Relaxed point defects in Cr3BSi5 (Pmmm)

Each is one defect in a periodic cell, named by the atoms that it adds and removes. Nearby atoms may have rearranged, and its site needn't be the most stable one. Unless it was free, the lattice is the bulk crystal's, which may come from another functional.

One interstitial H atom (B16Cr48HSi80), relaxed in r2SCAN with the lattice free:
145
Lattice="0 -6.0928 0 -6.0954 3.0464 0 0 -15.232 -42.4574" pbc="T T T"
B -1.523 -19.802 -41.604
B -4.57 -16.756 -41.604
B -1.523 -16.756 -41.604
B -4.57 -13.71 -41.604
B -4.57 -18.279 -40.755
B -1.523 -18.279 -40.755
B -4.57 -15.233 -40.755
B -1.523 -15.233 -40.755
Cr -6.094 -16.756 -39.924
Cr -3.047 -16.756 -39.924
Cr -6.094 -13.71 -39.924
Cr -3.046 -13.71 -39.924
Si -1.523 -18.279 -38.675
Si -4.57 -15.233 -38.675
Si -1.523 -15.233 -38.675
Si -4.57 -12.186 -38.675
Si -3.046 -16.756 -37.404
Si -6.094 -13.71 -37.404
Si -3.046 -13.71 -37.404
Si -6.094 -10.663 -37.404
Cr -1.523 -18.279 -36.195
Cr -4.57 -15.233 -36.195
Cr -1.523 -15.233 -36.195
Cr -4.57 -12.186 -36.195
Si -3.047 -16.756 -34.97
Si -6.094 -13.71 -34.97
Si -3.046 -13.71 -34.97
Si -6.094 -10.663 -34.97
Si -4.57 -15.233 -33.665
Si -1.523 -15.233 -33.665
Si -4.57 -12.186 -33.665
Si -1.523 -12.186 -33.665
Cr -6.094 -13.71 -32.455
Cr -3.046 -13.71 -32.455
Cr -6.094 -10.663 -32.455
Cr -3.047 -10.663 -32.455
Si -1.523 -15.233 -31.237
Si -4.57 -12.186 -31.237
Si -1.523 -12.186 -31.237
Si -4.57 -9.14 -31.237
Si -6.094 -13.71 -29.932
Si -3.046 -13.71 -29.932
Si -6.094 -10.663 -29.932
Si -3.046 -10.663 -29.932
Cr -1.523 -15.233 -28.715
Cr -4.57 -12.186 -28.715
Cr -1.523 -12.186 -28.715
Cr -4.57 -9.14 -28.715
Si -3.047 -13.71 -27.505
Si -6.094 -10.663 -27.504
Si -3.047 -10.663 -27.504
Si -6.094 -7.617 -27.505
Si -4.57 -12.186 -26.201
Si -1.523 -12.186 -26.203
Si -4.57 -9.141 -26.201
Si -1.523 -9.14 -26.203
Cr -6.094 -10.663 -24.975
Cr -3.047 -10.663 -24.975
Cr -6.095 -7.617 -24.975
Cr -3.046 -7.617 -24.975
Si -4.57 -12.186 -23.773
Si -1.523 -12.186 -23.777
Si -4.57 -9.141 -23.773
Si -1.523 -9.14 -23.777
Si -0.003 -13.71 -22.465
Si -3.042 -10.663 -22.465
Si -0.014 -10.663 -22.48
Si -3.031 -7.617 -22.48
Cr -1.523 -12.186 -21.237
Cr -4.57 -9.141 -21.238
Cr -1.523 -9.14 -21.237
Cr -4.57 -6.092 -21.238
H -4.57 -7.617 -20.481
Si -3.053 -10.663 -20.015
Si -0.14 -10.663 -19.988
Si -2.906 -7.617 -19.988
Si -6.088 -4.57 -20.015
Si -4.57 -9.15 -18.693
Si -1.523 -9.14 -18.669
Si -4.57 -6.084 -18.693
Si -1.523 -6.094 -18.669
Cr -3.048 -10.663 -17.489
Cr 0 -10.663 -17.501
Cr -3.046 -7.617 -17.501
Cr -6.093 -4.57 -17.489
Si -4.57 -9.141 -16.264
Si -1.523 -9.14 -16.255
Si -4.57 -6.093 -16.264
Si -1.523 -6.094 -16.255
Si -6.092 -7.617 -14.96
Si -3.048 -7.617 -14.96
Si -6.093 -4.57 -14.96
Si -3.048 -4.57 -14.96
Cr -1.523 -9.14 -13.753
Cr -4.57 -6.094 -13.753
Cr -1.523 -6.094 -13.753
Cr -4.57 -3.047 -13.753
Si -3.046 -7.617 -12.532
Si -6.094 -4.57 -12.533
Si -3.046 -4.57 -12.533
Si -6.094 -1.524 -12.532
Si -1.523 -9.14 -11.228
Si -4.57 -6.093 -11.229
Si -1.523 -6.094 -11.228
Si -4.57 -3.047 -11.229
Cr -3.047 -7.617 -10.013
Cr -6.094 -4.57 -10.013
Cr -3.046 -4.57 -10.013
Cr -6.094 -1.524 -10.013
Si -4.57 -6.094 -8.801
Si -1.523 -6.094 -8.801
Si -4.57 -3.047 -8.801
Si -1.523 -3.047 -8.801
Si -6.094 -4.57 -7.496
Si -3.047 -4.57 -7.496
Si -6.094 -1.524 -7.496
Si -3.047 -1.524 -7.496
Cr -1.523 -6.094 -6.273
Cr -4.57 -3.047 -6.273
Cr -1.523 -3.047 -6.273
Cr -4.57 -0.001 -6.273
Si -6.094 -4.57 -5.062
Si -3.046 -4.57 -5.062
Si -6.094 -1.524 -5.062
Si -3.046 -1.524 -5.062
Si -1.523 -6.094 -3.791
Si -4.57 -3.047 -3.791
Si -1.523 -3.047 -3.791
Si -4.57 -0.001 -3.791
Cr -3.047 -4.57 -2.543
Cr -6.094 -1.524 -2.543
Cr -3.047 -1.524 -2.543
Cr -6.094 1.522 -2.543
B -4.57 -3.047 -1.712
B -1.523 -3.047 -1.712
B -4.57 -0.001 -1.712
B -1.523 -0.001 -1.712
B -1.523 -4.57 -0.863
B -4.57 -1.524 -0.863
B -1.523 -1.524 -0.863
B -4.57 1.522 -0.863
Cr -6.094 -3.047 -0.004
Cr -3.046 -3.047 -0.004
Cr -6.094 -0.001 -0.004
Cr -3.046 -0.001 -0.004
